Relaxed surfaces of PtRh4Pd2 (R-3m)

Miller indices refer to the conventional cell with roughly a = 2.7 Å, c = 46.4 Å. A slab's termination, or an adsorbate's site, needn't be the most stable one. Unless it was free, the lattice is the bulk crystal's, which may come from another functional.

A (0001) slab (2 Pd, 1 Pt and 4 Rh atoms), relaxed in PBEsol:
7
Lattice="2.7073 0 0 -1.3537 2.3446 0 0 0 27.5216" pbc="T T F"
Pd 0 0 7.178
Rh 0 1.563 9.405
Rh 1.354 0.782 11.505
Pt 0 0 13.761
Rh 0 1.563 16.017
Rh 1.354 0.782 18.116
Pd 0 0 20.344
